Relaxed structures: In0.375Al0.4375Ga0.1875As/In0.625Al0.375P0.6875Sb0.3125 on InP(001)

Each layer is strained to the substrate's lattice, and an alloy is one quasirandom cell.

Bulk In0.625Al0.375P0.6875Sb0.3125, strained in its (001) plane (6 Al, 10 In, 11 P and 5 Sb atoms), relaxed in r2SCAN+rVV10:
32
Lattice="8.3226 0 0 0 8.3226 0 0 0 11.9241" pbc="T T T"
In 4.178 0.082 0.801
Al 8.318 4.155 0.762
Al 8.304 8.313 0.759
Al 4.166 4.062 0.863
P 2.069 4.131 2.031
P 6.254 4.134 2.035
P 1.965 0.032 2.141
P 6.358 0.032 2.137
In 2.144 6.198 3.52
In 6.192 6.22 3.492
In 6.273 2.117 3.617
In 2.033 2.142 3.652
P 4.186 6.205 5.032
P 4.175 2.11 5.092
P 8.286 2.254 5.176
Sb 8.309 6.141 5.22
In 4.172 8.289 6.49
In 0.008 0.194 6.607
In 4.284 4.189 6.634
Al 8.17 4.016 6.741
Sb 1.986 4.189 8.219
P 6.342 4.187 8.236
Sb 2.106 8.286 8.337
Sb 6.233 8.267 8.329
Al 6.44 6.058 9.735
In 6.264 2.216 9.895
Al 1.867 6.199 9.88
In 2.083 2.123 10.028
Sb 4.182 6.112 11.156
P 8.279 6.204 11.32
P 4.203 2.214 11.384
P 8.3 2.088 11.467

A superlattice of the two layers (19 Al, 24 As, 5 Ga, 24 In, 18 P and 6 Sb atoms), relaxed in r2SCAN:
96
Lattice="8.3226 0 0 0 8.3226 0 0 0 35.1435" pbc="T T T"
Al 4.165 0.007 0.609
In 4.164 4.144 0.638
In 8.315 0.106 0.826
In 8.322 4.008 0.86
As 2.239 0.011 2.183
As 6.081 0.009 2.212
As 2.142 4.13 2.322
As 6.183 4.13 2.344
Ga 2.159 2.032 3.627
Al 2.125 6.27 3.581
Al 6.195 6.268 3.623
Ga 6.162 2.034 3.667
As 0.023 1.971 4.921
As 0.022 6.348 4.9
As 4.134 6.238 5.041
As 4.136 2.07 5.111
In 0.052 4.162 6.402
Al 4.124 4.17 6.441
Al 0.043 8.317 6.39
Al 4.129 8.303 6.432
As 6.252 8.319 7.676
As 6.146 4.167 7.799
As 2.083 8.312 7.859
As 2.191 4.168 7.98
Ga 2.119 2.042 9.312
In 6.203 2.04 9.306
Al 2.115 6.28 9.323
In 6.202 6.286 9.316
As 0.095 2.073 10.709
As 0.097 6.263 10.707
As 4.064 1.972 10.849
As 4.057 6.37 10.851
In 0.034 0.006 12.312
In 0.034 4.171 12.262
In 4.125 4.17 12.314
Al 4.12 0.01 12.35
As 6.156 0.005 13.786
As 6.266 4.183 13.838
As 2.162 0.004 13.862
As 2.052 4.184 13.908
Ga 2.062 2.091 15.215
Ga 6.254 2.087 15.175
Al 2.07 6.26 15.246
Al 6.245 6.263 15.203
As 4.165 2.185 16.51
As 8.314 2.07 16.61
As 4.165 6.178 16.56
As 8.312 6.287 16.628
Al 0.002 0.027 18.048
In 4.144 0.052 18.015
Al 4.164 4.155 17.961
Al 8.315 4.17 17.968
P 2.092 4.142 19.214
P 6.225 4.143 19.214
P 1.978 0.054 19.417
P 6.33 0.056 19.36
In 6.184 6.224 20.704
In 6.241 2.143 20.841
In 2.147 6.19 20.753
In 2.063 2.179 20.89
P 4.189 6.209 22.275
P 4.178 2.127 22.362
P 8.282 2.271 22.389
Sb 8.301 6.147 22.444
In 0.008 0.207 23.837
In 4.171 8.289 23.753
In 4.284 4.206 23.9
Al 8.169 4.024 23.973
Sb 1.975 4.187 25.474
P 6.352 4.189 25.487
Sb 2.092 8.284 25.601
Sb 6.246 8.268 25.589
Al 6.446 6.049 27
In 6.274 2.225 27.16
Al 1.863 6.188 27.151
In 2.071 2.127 27.301
Sb 4.187 6.081 28.423
P 4.205 2.225 28.646
P 8.277 6.181 28.604
P 8.294 2.094 28.766
In 4.201 0.074 29.954
Al 8.317 4.151 30.022
Al 8.295 8.293 29.957
Al 4.167 4.047 30.092
P 1.99 0.008 31.277
P 6.346 0.007 31.34
P 2.088 4.115 31.304
P 6.235 4.117 31.318
In 2.195 6.243 32.738
In 6.129 6.229 32.76
In 2.051 2.046 32.857
In 6.273 2.06 32.877
P 4.16 1.972 34.359
P 0.004 2.073 34.383
Sb 0.005 6.202 34.379
P 4.158 6.337 34.379
